Relaxed structures from a DFT study of N on O's site in amorphous In-Ga-Zn oxide (In:Ga:Zn = 4:1:1)

They can include metastable forms and reference structures, such as a clean host or a free molecule. Learned potentials proposed many of the starting structures, and made any amorphous part.

A periodic cell (Ga12In48NO101Zn12, charge +1), relaxed in r2SCAN:
174
Lattice="13.1759 0 0 0 13.1759 0 0 0 13.1759" pbc="T T T"
In 7.965 10.321 0.024
In 10.725 12.44 0.041
O 1.581 6.703 0.144
O 0.91 9.49 0.159
O 3.991 11.339 0.271
O 2.536 1.549 0.388
O 6.268 8.826 0.518
In 7.577 7.161 0.631
O 5.036 0.733 0.741
O 11.81 1.129 0.773
O 9.197 5.857 0.752
O 1.242 12.45 0.813
O 11.811 10.932 0.949
O 12.098 5.007 1.038
O 7.897 1.209 1.121
O 8.939 8.842 1.101
O 6.535 11.451 1.089
In 10.938 9.012 1.294
Ga 0.457 10.879 1.279
O 9.204 11.907 1.32
O 0.929 3.292 1.427
O 4.321 3.364 1.53
O 12.518 7.718 1.477
In 3.227 12.877 1.521
O 3.891 6.332 1.618
O 3.24 9.213 1.558
In 6.026 2.157 1.935
In 5.12 10.025 1.881
Ga 2.59 2.708 2.002
In 12.139 2.973 1.963
In 2.21 7.577 2.009
Zn 7.395 12.699 2.197
Zn 9.024 2.058 2.418
Ga 12.491 6.189 2.481
O 10.236 3.494 2.603
In 8.891 5.131 2.721
O 7.141 6.388 2.674
O 7.494 3.381 2.814
In 4.539 5.012 2.996
O 0.982 10.585 3.022
O 2.925 1.158 3.091
O 1.046 6.349 3.121
O 4.099 11.62 3.136
In 9.922 11.611 3.234
O 10.932 9.762 3.362
O 10.361 6.611 3.525
O 6.33 0.732 3.571
O 2.665 3.853 3.569
O 9.565 0.674 3.682
O 5.677 8.928 3.712
O 7.937 11.554 3.899
O 12.285 2.387 3.968
Ga 6.969 7.571 4.042
N 11.538 5.799 4.087
Zn 2.665 10.633 4.092
O 11.689 12.28 4.157
Ga 11.306 0.87 4.408
In 12.712 10.443 4.437
O 8.259 8.81 4.471
O 5.308 4.036 4.612
Zn 10.863 3.921 4.662
In 1.884 5.433 4.73
In 10.215 8.36 4.748
In 4.655 12.983 4.687
O 3.843 6.264 4.769
O 2.463 8.855 4.833
In 2.44 2.191 4.888
In 7.204 3.371 4.911
O 8.947 4.602 4.91
Zn 4.264 8.198 5.005
In 7.909 0.155 5.099
In 6.891 10.239 5.262
O 12.234 8.539 5.509
O 0.971 0.915 5.722
O 4.157 1.513 5.826
O 6.746 6.809 5.753
O 3.209 11.7 5.814
O 1.406 3.718 6.005
O 6.225 12.208 5.962
O 11.036 1.613 6.059
O 7.867 1.896 6.164
In 12.142 6.447 6.175
O 5.23 9.383 6.317
O 0.453 10.73 6.299
In 4.938 5.197 6.404
O 1.096 6.462 6.388
In 12.942 2.384 6.539
O 11.82 4.201 6.5
O 9.96 7.146 6.507
O 9.215 12.518 6.513
In 1.488 8.595 6.638
In 8.402 5.673 6.703
O 6.779 4.316 6.934
In 1.615 12.546 6.906
O 10.314 9.932 7.143
O 7.851 9.607 7.304
Zn 12.15 9.795 7.279
Zn 3.991 10.524 7.314
Ga 4.049 1.977 7.629
Zn 1.738 4.844 7.61
In 6.279 8.05 7.614
In 10.289 0.748 7.721
O 3.791 3.834 7.75
O 4.611 6.803 7.652
Ga 9.356 8.428 7.769
Ga 9.016 11.192 7.753
Zn 6.094 12.715 7.842
In 7.5 2.727 8.067
O 9.307 4.314 8.103
Ga 11.137 4.506 8.205
O 2.779 9.194 8.235
O 2.794 0.8 8.266
O 5.764 1.435 8.327
O 11.923 6.15 8.309
O 0.098 8.627 8.292
O 12.379 1.148 8.417
O 8.04 7.057 8.47
O 4.672 11.69 8.731
O 1.071 11.888 8.791
O 7.627 11.852 8.938
O 10.372 12.132 8.957
O 8.989 1.56 9.139
O 1.307 3.596 9.091
O 2.055 6.153 9.135
In 3.683 7.556 9.402
O 5.597 8.746 9.523
O 9.956 8.45 9.558
O 11.385 3.5 9.709
In 0.112 6.795 9.689
In 1.135 9.922 9.694
Zn 6.089 10.687 9.653
In 12.431 12.607 9.812
In 2.916 12.679 9.923
In 13.168 2.402 10.019
In 3.085 4.312 9.967
O 7.285 3.538 10.05
Ga 8.768 7.154 10.234
Zn 5.764 1.448 10.279
In 9.355 3.647 10.264
In 8.919 12.856 10.402
O 4.455 5.82 10.519
O 12.454 10.697 10.553
O 4.622 3.037 10.685
O 0.776 0.57 10.892
O 9.593 5.67 10.916
O 0.869 8.239 10.944
O 2.58 10.863 10.865
In 10.771 9.682 10.989
O 4.371 0.378 11.201
In 6.069 4.61 11.297
O 10.886 0.301 11.384
O 7.246 0.556 11.452
O 7.955 7.991 11.629
In 5.893 8.441 11.625
O 6.437 10.661 11.561
O 12.697 5.999 11.673
O 3.79 8.164 11.692
O 9.46 11.124 11.811
O 12.907 2.862 12.089
O 9.357 2.782 12.184
O 2.692 4.336 12.158
Zn 11.107 2.088 12.3
O 11.334 8.233 12.404
In 5.571 12.36 12.509
Ga 7.772 1.952 12.606
In 4.178 2.318 12.596
In 10.8 6.033 12.637
O 5.992 6.227 12.613
In 2.837 9.822 12.628
In 3.719 6.22 12.682
Ga 0.163 7.861 12.656
O 6.322 3.06 12.834
In 0.729 4.674 12.923
In 0.631 1.015 12.962

A periodic cell (Ga12In48NO101Zn12, charge +1), relaxed in HSE06:
174
Lattice="13.1759 0 0 0 13.1759 0 0 0 13.1759" pbc="T T T"
In 7.959 10.313 0.018
O 1.573 6.718 0.147
O 0.922 9.514 0.149
In 10.709 12.441 0.055
O 3.979 11.33 0.281
O 2.535 1.547 0.359
O 6.274 8.814 0.515
In 7.588 7.157 0.612
O 5.031 0.712 0.745
O 9.219 5.872 0.739
O 11.802 1.144 0.775
O 1.232 12.473 0.83
O 11.818 10.938 0.925
O 7.887 1.215 1.125
O 12.115 5.021 1.052
O 8.956 8.844 1.058
O 6.535 11.432 1.09
In 10.941 9.034 1.285
Ga 0.46 10.892 1.277
O 9.21 11.907 1.34
O 0.917 3.268 1.406
O 12.502 7.733 1.479
O 3.26 9.177 1.548
In 3.214 12.871 1.523
O 4.32 3.323 1.554
O 3.883 6.28 1.616
In 6.029 2.136 1.946
In 5.12 10.011 1.881
Ga 2.573 2.688 1.988
In 12.134 2.981 1.96
In 2.236 7.546 1.995
Zn 7.393 12.685 2.2
Zn 9.014 2.066 2.433
Ga 12.506 6.209 2.484
O 10.232 3.507 2.58
In 8.907 5.138 2.703
O 7.213 6.426 2.661
O 7.484 3.383 2.815
In 4.484 4.965 3.01
O 0.966 10.59 3.026
O 2.866 1.152 3.075
O 1.059 6.364 3.131
O 4.085 11.624 3.139
In 9.909 11.609 3.249
O 10.925 9.771 3.357
O 10.374 6.599 3.548
O 6.317 0.709 3.565
O 2.635 3.84 3.567
O 9.548 0.68 3.695
O 5.69 8.927 3.707
O 7.944 11.561 3.926
O 12.253 2.389 3.957
Ga 6.995 7.588 4.033
N 11.543 5.825 4.088
Zn 2.649 10.637 4.105
O 11.665 12.281 4.159
Ga 11.287 0.873 4.41
In 12.698 10.455 4.434
O 8.276 8.829 4.48
O 5.317 4.05 4.615
Zn 10.877 3.942 4.656
In 1.871 5.424 4.737
In 10.22 8.352 4.731
In 4.659 12.961 4.697
O 3.825 6.239 4.78
In 2.417 2.176 4.876
In 7.215 3.406 4.902
O 8.954 4.616 4.902
O 2.492 8.868 4.878
Zn 4.284 8.18 5.002
In 7.9 0.166 5.105
In 6.914 10.239 5.283
O 12.211 8.555 5.506
O 0.969 0.922 5.749
O 6.771 6.826 5.74
O 4.129 1.496 5.804
O 3.209 11.701 5.827
O 1.396 3.709 6
O 6.227 12.205 5.963
O 11.044 1.6 6.066
O 7.824 1.913 6.144
In 12.142 6.459 6.174
O 5.263 9.37 6.313
O 0.448 10.746 6.283
In 4.936 5.181 6.409
O 1.085 6.461 6.377
In 12.931 2.381 6.55
O 11.823 4.201 6.51
O 9.965 7.169 6.509
O 9.191 12.551 6.541
In 8.412 5.691 6.691
In 1.502 8.581 6.65
O 6.791 4.337 6.924
In 1.616 12.544 6.907
O 10.327 9.957 7.208
O 7.862 9.621 7.308
Zn 12.167 9.803 7.274
Zn 4.004 10.497 7.295
Ga 4.056 1.964 7.611
Zn 1.741 4.813 7.62
O 4.639 6.793 7.643
In 6.296 8.042 7.609
In 10.287 0.774 7.733
O 3.791 3.818 7.734
Ga 9.362 8.446 7.778
Ga 9.033 11.215 7.77
Zn 6.125 12.712 7.85
In 7.494 2.746 8.053
O 9.304 4.346 8.099
Ga 11.132 4.525 8.204
O 2.795 9.171 8.239
O 2.84 0.76 8.263
O 5.771 1.439 8.323
O 11.95 6.152 8.306
O 0.124 8.631 8.28
O 12.378 1.171 8.419
O 8.05 7.07 8.46
O 4.715 11.649 8.718
O 1.102 11.893 8.796
O 7.649 11.85 8.961
O 10.38 12.187 8.967
O 8.971 1.586 9.12
O 1.318 3.576 9.119
O 2.057 6.146 9.134
In 3.703 7.53 9.382
O 5.611 8.718 9.525
O 9.941 8.462 9.576
O 11.361 3.503 9.697
In 0.127 6.801 9.689
In 1.137 9.925 9.692
Zn 6.137 10.653 9.655
In 12.44 12.616 9.8
In 3.025 12.6 9.864
In 13.139 2.423 10.035
O 7.271 3.57 10.033
In 3.068 4.307 9.997
Ga 8.768 7.151 10.228
Zn 5.775 1.455 10.279
In 9.337 3.668 10.258
In 8.928 12.876 10.412
O 4.45 5.803 10.511
O 12.432 10.692 10.477
O 4.596 3.024 10.712
O 0.655 0.596 10.923
O 9.607 5.679 10.911
O 0.849 8.251 10.938
O 2.588 10.848 10.86
In 10.775 9.686 10.993
O 4.402 0.34 11.185
In 6.049 4.596 11.301
O 10.823 0.298 11.421
O 7.258 0.559 11.453
O 7.926 7.953 11.619
In 5.886 8.426 11.63
O 6.428 10.646 11.574
O 12.698 6.01 11.673
O 3.795 8.151 11.698
O 9.458 11.105 11.82
O 12.88 2.894 12.097
O 9.336 2.793 12.165
O 2.667 4.38 12.158
Zn 11.086 2.088 12.303
O 11.347 8.248 12.402
In 5.563 12.337 12.521
Ga 7.771 1.949 12.609
In 4.2 2.271 12.605
In 10.811 6.053 12.628
O 5.98 6.205 12.614
In 2.846 9.81 12.625
In 3.719 6.216 12.68
Ga 0.166 7.881 12.659
O 6.307 3.041 12.821
In 0.715 4.685 12.923
In 0.613 1.038 12.975

A periodic cell (Ga12In48NO101Zn12, net moment 1 μB), relaxed in r2SCAN:
174
Lattice="13.1759 0 0 0 13.1759 0 0 0 13.1759" pbc="T T T"
In 7.96 10.337 0.026
O 1.599 6.731 0.089
O 0.909 9.571 0.087
In 10.727 12.416 0.063
O 3.98 11.358 0.257
O 2.532 1.531 0.386
O 6.259 8.823 0.503
O 9.117 5.728 0.597
In 7.58 7.146 0.604
O 5.041 0.745 0.754
O 11.783 1.134 0.8
O 1.2 12.465 0.86
O 8.93 8.828 1.026
O 11.768 10.876 0.971
O 7.901 1.217 1.146
O 12.073 5.058 1.074
O 6.519 11.45 1.095
Ga 0.418 10.873 1.284
O 9.184 11.906 1.331
O 0.932 3.288 1.407
In 10.917 8.872 1.383
O 4.308 3.36 1.543
O 12.682 7.79 1.468
O 3.233 9.201 1.52
In 3.211 12.872 1.519
O 3.838 6.35 1.638
In 5.109 10.011 1.873
In 6.036 2.186 1.959
Ga 2.58 2.696 2.002
In 12.159 3.015 2
In 2.123 7.614 1.992
Zn 7.395 12.699 2.196
Zn 9.047 2.075 2.435
Ga 12.321 6.278 2.573
O 10.271 3.499 2.687
In 9.041 5.221 2.659
O 7.237 6.409 2.654
O 7.542 3.408 2.789
O 10.449 6.931 2.895
In 4.448 5.016 3.014
O 0.974 10.546 3.019
O 2.899 1.145 3.091
O 0.988 6.395 3.103
O 4.089 11.615 3.13
In 9.929 11.593 3.24
O 10.932 9.759 3.386
O 6.323 0.727 3.562
O 2.619 3.84 3.571
O 9.593 0.663 3.675
O 5.697 8.919 3.694
O 12.385 2.287 3.931
O 7.944 11.561 3.908
Ga 7.008 7.579 4.017
Zn 2.657 10.629 4.09
O 11.687 12.24 4.204
N 11.981 5.468 4.319
Ga 11.351 0.842 4.4
In 12.705 10.394 4.444
O 8.312 8.786 4.487
O 5.333 4.054 4.578
In 10.266 8.164 4.59
In 1.751 5.418 4.698
In 4.653 12.984 4.682
Zn 10.923 3.846 4.768
O 3.768 6.236 4.786
O 2.49 8.857 4.837
In 2.368 2.164 4.876
In 7.27 3.488 4.862
O 9.028 4.733 4.879
Zn 4.28 8.169 4.974
In 7.908 0.191 5.081
In 6.936 10.237 5.264
O 12.237 8.483 5.502
O 6.736 6.82 5.726
O 0.939 0.883 5.764
O 4.112 1.513 5.806
O 3.215 11.695 5.81
O 11.039 1.654 6.024
O 1.39 3.696 6.011
O 6.233 12.226 5.955
O 7.895 1.968 6.102
In 12.185 6.41 6.279
O 5.245 9.387 6.289
O 0.478 10.686 6.295
In 4.914 5.2 6.375
O 1.148 6.441 6.45
O 9.981 7.162 6.474
O 9.188 12.564 6.526
In 12.963 2.36 6.647
In 1.522 8.572 6.64
O 11.85 4.134 6.696
In 8.414 5.707 6.712
O 6.784 4.352 6.902
In 1.616 12.507 6.909
O 10.344 9.985 7.217
O 7.865 9.637 7.284
Zn 12.166 9.754 7.266
Zn 4.009 10.514 7.301
Ga 4.033 1.978 7.608
Zn 1.791 4.819 7.608
O 4.618 6.804 7.644
In 6.281 8.06 7.589
In 10.271 0.803 7.702
O 3.782 3.837 7.739
Ga 9.379 8.465 7.731
Ga 9.03 11.229 7.766
Zn 6.101 12.721 7.835
In 7.483 2.749 8.023
O 9.28 4.32 8.12
O 2.794 9.197 8.238
O 2.793 0.792 8.262
O 5.757 1.448 8.303
Ga 11.11 4.517 8.324
O 0.122 8.599 8.285
O 12.35 1.175 8.448
O 11.858 6.185 8.389
O 8.047 7.083 8.426
O 4.681 11.69 8.717
O 1.049 11.894 8.799
O 7.629 11.865 8.948
O 10.367 12.205 8.954
O 8.953 1.582 9.125
O 1.294 3.576 9.096
O 2.058 6.142 9.166
In 3.692 7.552 9.395
O 5.61 8.754 9.504
O 9.937 8.468 9.551
Zn 6.101 10.692 9.647
In 0.12 6.78 9.719
In 1.113 9.922 9.694
O 11.337 3.486 9.81
In 12.405 12.613 9.825
In 2.935 12.673 9.91
O 7.221 3.515 10.036
In 3.052 4.316 10.008
In 13.145 2.42 10.07
Ga 8.766 7.152 10.195
Zn 5.773 1.486 10.268
In 9.287 3.618 10.28
In 8.922 12.871 10.415
O 4.451 5.818 10.515
O 12.415 10.686 10.528
O 4.592 3.038 10.697
O 9.59 5.657 10.844
O 2.584 10.863 10.837
O 0.735 0.575 10.918
O 0.82 8.254 10.955
In 10.761 9.646 11.031
O 4.387 0.383 11.185
In 6.046 4.613 11.308
O 10.865 0.302 11.413
O 7.243 0.561 11.462
O 7.926 7.951 11.592
In 5.888 8.45 11.613
O 6.43 10.67 11.56
O 12.687 5.942 11.651
O 3.79 8.174 11.663
O 9.454 11.121 11.807
O 12.891 2.872 12.132
O 9.333 2.772 12.197
O 2.682 4.342 12.184
Zn 11.088 2.091 12.334
O 11.321 8.18 12.43
In 5.571 12.376 12.512
Ga 7.757 1.945 12.634
In 4.175 2.315 12.61
In 10.789 5.983 12.59
O 5.957 6.221 12.629
In 2.846 9.832 12.608
In 3.709 6.24 12.698
Ga 0.153 7.907 12.693
O 6.309 3.06 12.837
In 0.604 1.027 12.996
In 0.715 4.712 12.963

A periodic cell (Ga12In48NO101Zn12, net moment 1 μB), relaxed in HSE06:
174
Lattice="13.1759 0 0 0 13.1759 0 0 0 13.1759" pbc="T T T"
In 7.954 10.325 0.021
O 1.589 6.746 0.089
O 0.926 9.599 0.08
In 10.714 12.411 0.077
O 3.97 11.352 0.27
O 2.53 1.533 0.362
O 6.263 8.812 0.5
O 9.143 5.758 0.586
In 7.585 7.142 0.583
O 5.033 0.723 0.758
O 11.775 1.15 0.806
O 1.191 12.49 0.875
O 8.945 8.826 0.987
O 11.777 10.88 0.95
O 7.886 1.219 1.148
O 12.092 5.081 1.086
O 6.522 11.431 1.095
Ga 0.423 10.89 1.283
O 9.19 11.903 1.348
O 0.914 3.264 1.392
In 10.917 8.892 1.38
O 12.677 7.819 1.467
O 3.254 9.166 1.511
In 3.197 12.87 1.525
O 4.307 3.323 1.565
O 3.829 6.3 1.632
In 5.109 9.999 1.874
In 6.03 2.158 1.973
Ga 2.563 2.684 1.99
In 12.146 3.028 1.994
In 2.15 7.58 1.975
Zn 7.392 12.687 2.201
Zn 9.027 2.091 2.446
O 10.254 3.526 2.635
In 9.063 5.251 2.642
Ga 12.332 6.309 2.57
O 7.288 6.438 2.641
O 7.516 3.4 2.792
O 10.461 6.949 2.899
In 4.413 4.98 3.023
O 0.961 10.565 3.025
O 2.845 1.147 3.077
O 0.999 6.421 3.119
O 4.074 11.62 3.135
In 9.914 11.592 3.253
O 10.928 9.773 3.383
O 6.308 0.698 3.56
O 2.593 3.836 3.566
O 9.563 0.676 3.688
O 5.709 8.917 3.686
O 12.304 2.321 3.938
O 7.951 11.565 3.936
Ga 7.03 7.594 4.007
Zn 2.641 10.636 4.106
O 11.663 12.251 4.191
N 11.985 5.511 4.324
Ga 11.312 0.848 4.407
In 12.693 10.416 4.44
O 8.329 8.8 4.491
O 5.337 4.069 4.582
In 10.276 8.169 4.583
Zn 10.933 3.875 4.747
In 1.75 5.421 4.703
In 4.658 12.958 4.697
O 3.762 6.218 4.79
In 2.37 2.164 4.873
In 7.274 3.516 4.853
O 9.03 4.745 4.863
O 2.517 8.874 4.886
Zn 4.297 8.156 4.97
In 7.898 0.199 5.092
In 6.961 10.233 5.284
O 12.223 8.505 5.501
O 6.762 6.834 5.714
O 0.953 0.898 5.782
O 4.101 1.494 5.789
O 3.214 11.697 5.829
O 1.38 3.693 6
O 6.236 12.218 5.959
O 11.051 1.607 6.053
O 7.856 1.983 6.083
In 12.193 6.43 6.281
O 5.28 9.373 6.286
O 0.467 10.713 6.278
In 4.914 5.184 6.378
O 1.147 6.442 6.445
O 9.988 7.179 6.474
In 12.948 2.354 6.639
O 9.16 12.588 6.559
O 11.839 4.123 6.683
In 8.424 5.721 6.696
In 1.535 8.562 6.655
O 6.796 4.37 6.891
In 1.614 12.512 6.911
O 7.877 9.645 7.29
Zn 12.18 9.766 7.258
O 10.354 9.998 7.27
Zn 4.021 10.486 7.281
Ga 4.047 1.964 7.593
Zn 1.797 4.787 7.616
O 4.646 6.789 7.637
In 6.296 8.047 7.584
In 10.274 0.809 7.731
O 3.783 3.818 7.712
Ga 9.385 8.474 7.739
Ga 9.044 11.241 7.782
Zn 6.137 12.717 7.845
In 7.484 2.766 8.009
O 9.276 4.347 8.112
O 2.811 9.173 8.242
O 2.844 0.751 8.259
O 5.771 1.449 8.301
Ga 11.104 4.523 8.307
O 0.142 8.608 8.277
O 11.896 6.171 8.377
O 8.059 7.091 8.415
O 12.358 1.183 8.455
O 4.727 11.647 8.703
O 1.082 11.895 8.806
O 7.652 11.855 8.972
O 10.374 12.236 8.973
O 8.938 1.601 9.111
O 1.308 3.557 9.127
O 2.06 6.134 9.168
In 3.71 7.524 9.377
O 5.623 8.723 9.505
O 9.927 8.471 9.567
Zn 6.147 10.654 9.65
In 0.132 6.779 9.724
In 1.115 9.923 9.697
O 11.314 3.481 9.783
In 12.421 12.617 9.818
In 3.051 12.592 9.851
O 7.211 3.544 10.021
In 3.03 4.312 10.045
In 13.117 2.437 10.082
Ga 8.764 7.147 10.189
Zn 5.784 1.494 10.27
In 9.274 3.636 10.273
In 8.926 12.878 10.43
O 4.442 5.8 10.51
O 12.402 10.683 10.474
O 4.564 3.025 10.721
O 9.601 5.664 10.838
O 2.598 10.845 10.832
O 0.614 0.601 10.956
O 0.795 8.264 10.951
In 10.769 9.649 11.03
O 4.419 0.346 11.17
In 6.025 4.597 11.309
O 10.801 0.294 11.454
O 7.254 0.559 11.465
O 12.683 5.937 11.64
O 7.896 7.914 11.58
In 5.881 8.435 11.617
O 6.421 10.655 11.573
O 3.794 8.161 11.667
O 9.451 11.096 11.815
O 12.86 2.902 12.139
O 9.312 2.783 12.178
O 2.655 4.383 12.19
Zn 11.065 2.086 12.339
O 11.335 8.193 12.425
In 5.565 12.353 12.524
Ga 7.754 1.941 12.636
In 4.195 2.271 12.62
In 10.801 6.007 12.575
O 5.946 6.199 12.627
In 2.86 9.824 12.607
In 3.706 6.236 12.696
Ga 0.158 7.937 12.703
O 6.293 3.039 12.819
In 0.585 1.055 13.012
In 0.697 4.723 12.963

A periodic cell (Ga12In48NO101Zn12, charge -1), relaxed in r2SCAN:
174
Lattice="13.1759 0 0 0 13.1759 0 0 0 13.1759" pbc="T T T"
In 7.989 10.349 0.029
O 1.538 6.59 0.132
In 10.777 12.534 0.08
O 4.04 11.368 0.281
O 2.564 1.493 0.404
O 11.761 4.263 0.401
O 6.277 8.862 0.521
O 0.895 9.236 0.47
In 7.544 7.167 0.605
O 11.885 1.079 0.699
O 9.074 5.773 0.669
O 5.09 0.769 0.75
O 11.856 10.886 0.831
O 1.315 12.332 0.781
O 8.961 8.814 1.019
O 12.071 7.116 1.141
O 6.578 11.489 1.112
O 7.977 1.263 1.177
In 10.978 8.95 1.164
O 0.965 3.284 1.316
O 9.244 11.878 1.309
Ga 0.443 10.854 1.38
O 4.323 3.411 1.513
In 3.268 12.899 1.537
O 3.799 6.405 1.639
O 3.292 9.272 1.583
In 6.052 2.224 1.934
In 2.116 7.683 1.899
In 5.153 10.079 1.906
Ga 2.593 2.729 1.98
Zn 7.439 12.767 2.201
In 12.288 3.276 2.277
Zn 9.098 2.121 2.5
In 8.876 5.183 2.656
O 7.148 6.455 2.666
O 7.507 3.433 2.835
O 10.252 3.563 2.835
Ga 12.315 6.372 2.834
In 4.376 5.083 3.04
O 3.041 1.228 3.12
O 10.97 9.627 3.233
O 0.895 10.691 3.154
In 9.841 11.417 3.235
O 4.096 11.662 3.172
O 0.793 7.148 3.307
O 10.492 6.565 3.4
O 2.571 3.94 3.495
O 6.333 0.768 3.565
O 9.515 0.609 3.654
O 12.496 1.804 3.731
O 5.68 8.967 3.734
N 12.66 4.783 3.802
O 7.882 11.551 3.909
Ga 6.971 7.608 4.047
Zn 2.602 10.795 4.168
Ga 11.216 0.702 4.426
O 11.47 12.066 4.36
In 1.457 5.515 4.544
O 8.286 8.832 4.48
O 5.243 4.082 4.599
Zn 10.815 4.645 4.628
In 10.209 8.196 4.64
In 12.638 10.334 4.579
In 4.65 13.052 4.699
O 3.655 6.293 4.77
In 2.622 2.335 4.922
In 7.184 3.505 4.91
O 8.862 4.869 4.915
Zn 4.228 8.194 4.992
O 2.527 9.055 4.955
In 7.899 0.202 5.101
O 12.199 8.368 5.343
In 6.859 10.262 5.278
In 12.87 2.78 5.631
O 1.084 1.147 5.76
O 6.687 6.879 5.756
O 4.272 1.583 5.891
O 3.125 11.869 5.87
O 11.119 1.669 6.011
O 1.496 3.838 5.958
O 6.214 12.252 5.973
O 7.856 1.991 6.095
O 5.184 9.448 6.333
O 11.776 4.52 6.437
In 4.838 5.243 6.377
O 1.087 6.497 6.434
O 0.342 10.719 6.449
O 9.225 12.628 6.525
O 9.97 7.178 6.564
In 1.477 8.631 6.634
In 8.338 5.735 6.786
In 12.185 6.827 6.761
O 6.717 4.362 6.938
In 1.509 12.767 6.987
O 10.355 9.969 7.18
O 7.84 9.653 7.276
Zn 3.913 10.617 7.282
Zn 1.742 4.869 7.591
O 4.59 6.844 7.643
In 6.238 8.111 7.608
In 10.463 0.778 7.736
Ga 4.077 2.006 7.698
Ga 9.028 11.265 7.732
O 3.797 3.863 7.782
Ga 9.328 8.505 7.754
Zn 12.148 10.1 7.773
Zn 6.08 12.732 7.863
In 7.53 2.748 8.032
O 9.28 4.302 8.088
Ga 11.131 4.41 8.151
O 13.172 8.409 8.169
O 2.764 9.185 8.262
O 12.495 0.813 8.441
O 2.788 0.907 8.38
O 5.799 1.456 8.357
O 7.981 7.081 8.466
O 11.792 6.053 8.646
O 4.635 11.707 8.751
O 1.244 11.82 8.799
O 7.601 11.873 8.932
O 10.324 12.104 8.924
O 9.016 1.542 9.079
O 1.29 3.726 9.152
O 2.104 6.186 9.165
In 3.717 7.549 9.427
O 11.394 3.228 9.501
O 9.889 8.429 9.543
O 5.569 8.783 9.533
In 1.262 9.862 9.659
Zn 6.087 10.725 9.656
In 0.107 2.238 9.813
In 0.184 6.735 9.768
O 12.334 10.455 9.86
In 12.48 12.519 9.919
In 3.13 4.316 9.963
In 2.903 12.691 9.999
O 7.327 3.511 10.065
In 9.426 3.539 10.248
Ga 8.779 7.073 10.218
Zn 5.844 1.476 10.31
In 8.98 12.876 10.393
O 4.512 5.826 10.511
O 4.675 3.047 10.703
O 0.934 0.398 10.893
O 9.615 5.593 10.914
In 10.715 9.718 10.907
O 0.894 8.28 10.969
O 2.5 10.862 10.994
O 4.422 0.393 11.209
O 10.998 0.101 11.32
In 6.124 4.612 11.32
O 7.298 0.54 11.483
O 7.879 7.87 11.587
In 5.866 8.477 11.637
O 6.435 10.662 11.566
O 12.709 6.021 11.671
O 3.771 8.166 11.743
O 13.13 2.72 11.846
O 9.429 11.099 11.78
O 9.46 2.604 12.111
O 2.741 4.309 12.143
O 11.392 8.346 12.282
In 5.612 12.387 12.519
Ga 7.844 1.937 12.636
In 4.191 2.33 12.606
Zn 11.299 2.537 12.647
Ga 0.126 7.733 12.616
In 10.798 5.939 12.704
In 3.706 6.189 12.706
O 5.933 6.176 12.69
In 2.806 9.836 12.729
In 0.691 4.536 12.788
In 0.651 0.957 12.941
O 6.392 3.052 12.851
